Relaxed structures from a DFT study of As on Si's site next to Zn on Si's site in Si (Fd-3m)

They can include metastable forms and reference structures, such as a clean host or a free molecule. Learned potentials proposed many of the starting structures, and made any amorphous part.

A periodic cell (AsSi254Zn, net moment 1 μB), relaxed in r2SCAN:
256
Lattice="-10.8885 10.8885 10.8885 10.8885 -10.8885 10.8885 10.8885 10.8885 -10.8885" pbc="T T T"
Si 9.528 9.527 -9.526
Si 10.889 8.167 -8.164
Si 8.168 10.888 -8.164
Si 9.525 6.804 -6.804
Si 6.804 9.528 -6.806
Si 10.888 5.445 -5.443
Si 8.164 8.166 -5.445
Si 5.445 10.888 -5.443
Si 4.084 4.095 -4.074
Si 9.526 4.083 -4.084
Si 6.804 6.806 -4.084
Si 12.249 6.803 -4.079
Si 4.083 9.528 -4.083
Si 9.525 9.525 -4.083
Si 6.807 12.25 -4.081
Si 16.33 2.721 -2.723
Si 8.162 5.442 -2.724
Si 13.612 5.428 -2.733
Si 2.721 5.451 -2.716
Si 5.444 8.167 -2.722
Si 10.885 8.166 -2.72
Si 2.722 10.888 -2.722
Si 8.171 10.888 -2.718
Si 5.444 13.61 -2.722
Si 4.083 1.36 -1.361
Si 14.97 1.361 -1.36
Si 20.415 1.359 -1.359
Si 1.362 4.084 -1.359
Si 6.803 4.08 -1.362
Si 12.245 4.08 -1.364
Si 17.693 4.08 -1.361
Si 4.084 6.809 -1.357
Si 9.524 6.801 -1.362
Si 14.95 6.793 -1.367
Si 1.36 9.528 -1.36
Si 6.805 9.528 -1.361
Si 4.081 12.25 -1.361
Si 1.363 14.977 -1.365
Si 12.264 9.497 -1.345
Si 0 -0.001 0.001
Si 16.331 0.001 0.001
Si 2.723 2.721 0.001
Si 8.152 2.709 -0.001
Si 13.607 2.721 -0.001
Si 19.055 2.72 0
Si 0.001 5.444 0
Si 5.443 5.443 0
Si 10.86 5.416 0.001
Si 16.328 5.441 -0.009
Si 13.598 8.107 0.017
Si 2.721 8.167 0.001
Si 8.164 8.164 -0.002
Si 0 10.891 -0.001
Si 5.443 10.889 -0.001
Si 10.9 10.87 0.005
Si 2.722 13.614 -0.001
Si 0.013 16.347 -0.001
Si 12.224 6.773 1.338
Si 4.082 -1.361 1.363
Si 9.525 -1.36 1.361
Si 14.971 -1.36 1.36
Si 1.364 1.358 1.362
Si 6.797 1.353 1.363
Si 12.247 1.36 1.36
Si 17.695 1.36 1.363
Si -1.354 4.075 1.359
Si 4.083 4.082 1.363
Si 9.508 4.064 1.36
Si 14.97 4.083 1.358
Si 1.361 6.804 1.363
Si 6.804 6.804 1.361
Si 4.082 9.527 1.36
Si 9.521 9.527 1.363
Si 1.361 12.252 1.36
Si 6.802 12.252 1.361
Si -1.342 14.991 1.36
Si 4.082 14.974 1.361
Si 1.368 17.702 1.363
Si 5.441 -2.72 2.726
Si 10.886 -2.72 2.723
Si 16.332 -2.721 2.721
Si 2.723 -0.001 2.726
Si 8.163 -0.002 2.724
Si 13.612 0 2.719
Si 0.005 2.717 2.724
Si 5.443 2.721 2.724
Si 10.884 2.718 2.721
Si 16.331 2.721 2.72
Si -2.713 5.434 2.717
Si 2.722 5.442 2.724
Si 8.167 5.444 2.721
Si 13.6 5.439 2.714
Si 0.001 8.168 2.72
Si 5.443 8.166 2.721
Si 10.892 8.162 2.706
Si 2.721 10.887 2.719
Si 8.161 10.89 2.721
Si 0.003 13.615 2.722
Si 5.442 13.613 2.723
Si -2.723 16.332 2.721
Si 2.723 16.336 2.724
Si 4.082 -4.081 4.088
Si 9.522 -4.078 4.085
Si 14.971 -4.08 4.083
Si 1.361 -1.362 4.088
Si 6.803 -1.36 4.088
Si 12.253 -1.36 4.079
Si -1.358 1.36 4.087
Si 4.084 1.36 4.088
Si 9.526 1.359 4.084
Si 14.973 1.36 4.083
Si 1.362 4.08 4.087
Si 6.806 4.085 4.084
Si 12.248 4.079 4.081
Si -1.364 6.807 4.078
Si 4.082 6.806 4.083
Si 9.53 6.81 4.083
Si 1.361 9.526 4.083
Si 6.802 9.527 4.083
Si 12.207 9.532 4.115
Si 4.082 12.245 4.079
Si -1.358 12.25 4.081
Si 9.512 12.255 4.087
Si 1.362 14.973 4.084
Si 5.442 -5.441 5.45
Si 10.882 -5.436 5.449
Si 16.332 -5.442 5.443
Si 8.162 -2.72 5.45
Si 13.611 -2.72 5.444
Si 10.894 -0.001 5.438
Si -2.722 2.722 5.444
Si 8.166 2.722 5.445
Si 13.609 2.72 5.443
Si -0.001 5.444 5.444
Si 5.444 5.446 5.443
Si 10.889 5.444 5.441
Si 16.329 5.442 5.441
Si -2.72 8.17 5.441
Si 2.722 8.164 5.446
Si 8.164 8.167 5.443
Si 0.002 10.889 5.443
Si 5.442 10.888 5.444
Si -2.722 13.61 5.441
Si 2.722 13.604 5.438
Si 8.157 13.616 5.449
Si 2.722 -2.721 5.451
Si 0.003 -0.001 5.452
Si 5.443 0 5.451
Si 2.723 2.718 5.452
Si 10.864 10.902 5.463
Si 9.523 -6.802 6.808
Si 6.798 -4.077 6.815
Si 12.25 -4.079 6.807
Si 4.085 -1.364 6.815
Si 9.538 -1.359 6.797
Si 1.37 1.351 6.82
Si 6.807 1.361 6.809
Si 12.25 1.36 6.805
Si -1.361 4.082 6.806
Si 4.085 4.085 6.805
Si 9.528 4.084 6.805
Si 14.969 4.081 6.804
Si -4.087 6.809 6.796
Si 1.36 6.802 6.808
Si 6.804 6.806 6.805
Si 12.248 6.811 6.797
Si -6.807 9.529 6.805
Si -1.36 9.529 6.804
Si 4.082 9.527 6.806
Si 9.515 9.526 6.815
Si 1.361 12.248 6.805
Si 6.801 12.248 6.807
Si -4.09 12.25 6.797
Si 4.08 14.961 6.797
Si 10.884 -8.162 8.171
Si 8.163 -5.442 8.169
Si 5.441 -2.72 8.186
Si 10.889 -2.72 8.166
Si 2.733 -0.011 8.192
Si 8.182 -0.002 8.155
Si 0.004 2.718 8.17
Si 5.444 2.725 8.169
Si 10.892 2.724 8.165
Si -2.724 5.445 8.163
Si 2.723 5.439 8.171
Si 8.168 5.448 8.165
Si 13.612 5.449 8.161
Si -5.444 8.166 8.164
Si 0 8.165 8.167
Si 5.443 8.166 8.166
Si 10.889 8.169 8.165
Si -8.168 10.89 8.167
Si -2.728 10.887 8.16
Si 2.722 10.888 8.167
Si 8.159 10.889 8.172
Si -5.447 13.61 8.165
Si -0.003 13.607 8.165
Si 9.529 -4.083 9.527
Si 6.818 -1.34 9.522
Si 4.113 1.346 9.543
Si -1.353 1.359 9.536
Si 9.53 1.365 9.525
Si -4.084 4.084 9.526
Si 1.363 4.075 9.536
Si 6.81 4.086 9.526
Si -6.805 6.806 9.526
Si -1.363 6.806 9.526
Si 4.082 6.805 9.528
Si 9.53 6.808 9.527
Si -9.527 9.527 9.528
Si -4.085 9.527 9.526
Si 1.36 9.529 9.527
Si 6.801 9.526 9.531
Si -1.367 12.247 9.524
Si 8.169 -2.718 10.88
Si 5.503 0.012 10.905
Si -2.722 2.722 10.888
Si 2.741 2.71 10.893
Si 8.194 2.75 10.889
Si -5.445 5.445 10.888
Si 0 5.444 10.888
Si 5.447 5.446 10.886
Si -8.163 8.17 10.889
Si -2.724 8.166 10.888
Si 2.721 8.167 10.888
Si 8.167 8.167 10.889
Si -5.448 10.884 10.888
Si -0.004 10.888 10.887
Si 6.813 -4.092 12.237
Zn 4.104 -1.382 12.164
Si 9.527 -1.361 12.247
Si 6.837 1.387 12.227
Si -1.374 4.095 12.248
Si -4.089 6.81 12.25
Si 1.358 6.808 12.249
Si 6.806 6.806 12.249
Si 1.324 1.398 12.256
Si 4.083 4.089 12.251
Si 5.48 -2.758 13.613
As 2.718 0.004 13.621
Si 8.171 0.01 13.603
Si -0.023 2.745 13.625
Si 5.448 2.718 13.595
Si 2.721 5.449 13.61
Si -2.73 5.452 13.614
Si 6.803 -6.803 14.966
Si 4.081 -4.081 14.95
Si 6.803 -1.36 14.951
Si 4.078 1.403 15.003
Si -4.089 4.088 14.974
Si 1.355 4.098 14.975
Si 6.8 4.08 14.971
Si 2.73 -2.717 16.322
Si 5.439 -0.009 16.322
Si 2.708 2.746 16.352
Si 1.356 1.365 17.702

A periodic cell (AsSi254Zn, charge -1), relaxed in r2SCAN:
256
Lattice="-10.8885 10.8885 10.8885 10.8885 -10.8885 10.8885 10.8885 10.8885 -10.8885" pbc="T T T"
Si 9.526 9.527 -9.526
Si 10.887 8.166 -8.165
Si 8.165 10.89 -8.167
Si 8.157 8.167 -5.453
Si 10.888 5.444 -5.445
Si 5.444 10.89 -5.443
Si 5.438 16.318 -5.43
Si 4.084 4.092 -4.074
Si 6.804 6.804 -4.085
Si 12.247 6.802 -4.081
Si 4.083 9.529 -4.083
Si 9.516 9.523 -4.095
Si 6.808 12.248 -4.079
Si 4.087 14.959 -4.072
Si 10.888 2.721 -2.722
Si 16.332 2.727 -2.719
Si 2.72 5.45 -2.717
Si 8.165 5.443 -2.723
Si 13.617 5.436 -2.73
Si 5.444 8.166 -2.722
Si 10.874 8.172 -2.736
Si 2.72 10.888 -2.721
Si 8.171 10.886 -2.72
Si 5.443 13.601 -2.713
Si 4.082 1.361 -1.36
Si 14.97 1.365 -1.36
Si 20.412 1.363 -1.357
Si 1.359 4.087 -1.357
Si 6.804 4.081 -1.362
Si 12.247 4.085 -1.364
Si 4.083 6.809 -1.358
Si 9.53 6.801 -1.365
Si 14.941 6.807 -1.359
Si 6.807 9.526 -1.36
Si 12.25 9.492 -1.37
Si 4.082 12.244 -1.355
Si -0.001 0 0.001
Si 10.887 0.002 0
Si 16.331 0.003 0.001
Si 2.721 2.722 0.001
Si 8.157 2.713 0.001
Si 13.611 2.728 0.001
Si 5.444 5.444 0
Si 10.874 5.43 0.006
Si 2.718 8.167 0.001
Si 8.169 8.163 -0.003
Si 13.599 8.164 -0.002
Si 5.444 10.885 0.002
Si 10.903 10.869 -0.004
Si 2.72 13.611 0
Si 0.009 16.342 0.001
Si 12.25 6.796 1.326
Si 4.084 -1.362 1.363
Si 9.526 -1.36 1.361
Si 14.972 -1.36 1.36
Si 1.365 1.356 1.363
Si 6.799 1.356 1.362
Si 12.25 1.364 1.359
Si 17.692 1.365 1.363
Si -1.353 4.075 1.366
Si 4.083 4.084 1.362
Si 9.516 4.071 1.357
Si 14.972 4.093 1.36
Si 1.357 6.806 1.363
Si 6.807 6.806 1.36
Si 4.081 9.526 1.36
Si 9.528 9.527 1.361
Si 1.357 12.249 1.359
Si 6.804 12.25 1.362
Si -1.349 14.982 1.357
Si 4.082 14.972 1.361
Si 1.366 17.699 1.362
Si 5.443 -2.721 2.725
Si 10.888 -2.721 2.723
Si 2.724 -0.003 2.725
Si 8.165 0 2.724
Si 13.613 0.003 2.72
Si 0.006 2.716 2.722
Si 5.444 2.723 2.724
Si 10.889 2.725 2.722
Si 16.332 2.728 2.722
Si -2.714 5.436 2.715
Si 2.72 5.445 2.722
Si 8.171 5.446 2.72
Si 13.613 5.46 2.719
Si -0.007 8.167 2.722
Si 5.444 8.168 2.719
Si 10.903 8.162 2.703
Si 2.719 10.886 2.72
Si 8.165 10.887 2.721
Si -0.003 13.61 2.722
Si 5.443 13.611 2.723
Si 2.722 16.333 2.724
Si 4.081 -4.082 4.087
Si 9.523 -4.079 4.085
Si 14.971 -4.083 4.083
Si 1.361 -1.363 4.087
Si 6.804 -1.36 4.087
Si 12.254 -1.359 4.078
Si 17.688 -1.36 4.078
Si -1.359 1.36 4.085
Si 4.085 1.361 4.087
Si 9.529 1.363 4.082
Si 14.973 1.365 4.083
Si -4.081 4.085 4.085
Si 1.362 4.081 4.085
Si 6.808 4.087 4.082
Si 12.257 4.09 4.075
Si -1.364 6.802 4.085
Si 4.082 6.811 4.078
Si 9.537 6.813 4.08
Si -4.075 9.492 4.082
Si 1.357 9.525 4.083
Si 6.804 9.528 4.083
Si 12.222 9.532 4.11
Si -1.369 12.241 4.075
Si 4.081 12.245 4.078
Si 9.518 12.253 4.086
Si 1.359 14.969 4.082
Si -1.366 17.69 4.082
Si 5.443 -5.442 5.45
Si 10.884 -5.44 5.449
Si 8.163 -2.721 5.45
Si 13.61 -2.721 5.445
Si 0 0 5.447
Si 10.894 -0.001 5.438
Si -2.722 2.721 5.445
Si 2.722 2.721 5.447
Si 8.166 2.722 5.444
Si 13.61 2.725 5.444
Si 0 5.444 5.445
Si 10.892 5.445 5.44
Si 5.443 5.453 5.435
Si 2.72 8.166 5.445
Si 8.167 8.166 5.442
Si -0.003 10.888 5.444
Si 5.443 10.889 5.445
Si -2.723 13.606 5.44
Si 2.722 13.604 5.438
Si 2.722 -2.722 5.451
Si 5.443 -0.001 5.451
Si -2.708 8.172 5.458
Si 10.872 10.897 5.461
Si 9.522 -6.8 6.81
Si 6.796 -4.075 6.816
Si 12.247 -4.079 6.809
Si 4.084 -1.362 6.815
Si 9.535 -1.357 6.797
Si 1.369 1.353 6.812
Si 6.808 1.363 6.808
Si 12.25 1.363 6.803
Si -1.359 4.081 6.808
Si 4.087 4.094 6.793
Si 9.529 4.085 6.803
Si -4.08 6.801 6.803
Si 1.362 6.802 6.81
Si 6.806 6.806 6.803
Si 12.253 6.813 6.796
Si -6.805 9.527 6.804
Si -1.349 9.523 6.816
Si 4.082 9.527 6.806
Si 9.518 9.526 6.814
Si -4.092 12.246 6.796
Si 1.359 12.248 6.803
Si 6.801 12.251 6.809
Si -1.364 14.969 6.803
Si 4.078 14.963 6.797
Si 10.884 -8.162 8.171
Si 8.161 -5.439 8.172
Si 5.44 -2.718 8.188
Si 10.883 -2.721 8.169
Si 2.725 -0.003 8.182
Si 8.174 -0.007 8.158
Si 0.004 2.718 8.167
Si 5.438 2.736 8.152
Si 10.889 2.722 8.166
Si -2.722 5.443 8.168
Si 2.724 5.439 8.169
Si 8.167 5.445 8.166
Si 13.612 5.446 8.161
Si -5.442 8.163 8.163
Si 0.009 8.167 8.176
Si 5.444 8.166 8.166
Si 10.89 8.166 8.165
Si -8.166 10.887 8.167
Si -2.725 10.886 8.161
Si 2.722 10.89 8.167
Si 8.16 10.89 8.172
Si -5.445 13.608 8.165
Si 6.796 -6.795 9.536
Si 9.516 -4.075 9.536
Si 12.245 -1.36 9.528
Si 6.803 -1.331 9.53
Si -1.352 1.357 9.535
Si 4.118 1.36 9.518
Si 9.525 1.363 9.525
Si -4.082 4.081 9.529
Si 1.364 4.073 9.535
Si 6.809 4.08 9.524
Si 12.25 4.087 9.524
Si -6.805 6.806 9.525
Si -1.359 6.804 9.529
Si 4.084 6.803 9.528
Si 9.529 6.807 9.526
Si -9.528 9.528 9.528
Si -4.084 9.526 9.525
Si 1.366 9.528 9.533
Si 6.801 9.527 9.531
Si -1.366 12.248 9.524
Si 8.163 -8.161 10.889
Si 5.439 -5.423 10.893
Si 10.883 -5.442 10.889
Si 8.145 -2.718 10.893
Si 5.445 0.011 10.887
Si 10.882 -0.001 10.889
Si -2.721 2.72 10.889
Si 2.741 2.707 10.884
Si 8.18 2.736 10.894
Si -5.445 5.444 10.888
Si 0.002 5.443 10.889
Si 5.447 5.441 10.886
Si -8.163 8.168 10.889
Si -2.722 8.166 10.888
Si 2.725 8.166 10.891
Si 8.166 8.166 10.889
Si -5.447 10.885 10.889
Zn 4.144 -1.423 12.188
Si 9.517 -1.362 12.249
Si 6.814 1.36 12.215
Si -1.37 4.092 12.249
Si 4.083 4.082 12.249
Si -4.087 6.809 12.25
Si 6.804 6.803 12.249
Si 6.803 -4.081 12.28
Si 1.333 1.388 12.254
Si 1.36 6.806 12.25
Si 5.445 -2.724 13.622
As 2.728 -0.007 13.604
Si 8.15 -0.003 13.607
Si -0.017 2.738 13.619
Si 5.448 2.707 13.591
Si -2.728 5.45 13.612
Si 2.723 5.445 13.61
Si 8.164 5.439 13.609
Si 5.442 8.166 13.607
Si 4.118 -4.092 14.971
Si 4.078 1.388 14.999
Si -4.088 4.087 14.974
Si 1.358 4.092 14.975
Si 6.797 4.073 14.968
Si 2.741 -2.727 16.318
Si 5.448 -0.02 16.318
Si -2.727 2.726 16.337
Si 2.713 2.738 16.349
Si 5.444 5.443 16.331
Si 1.357 1.364 17.703
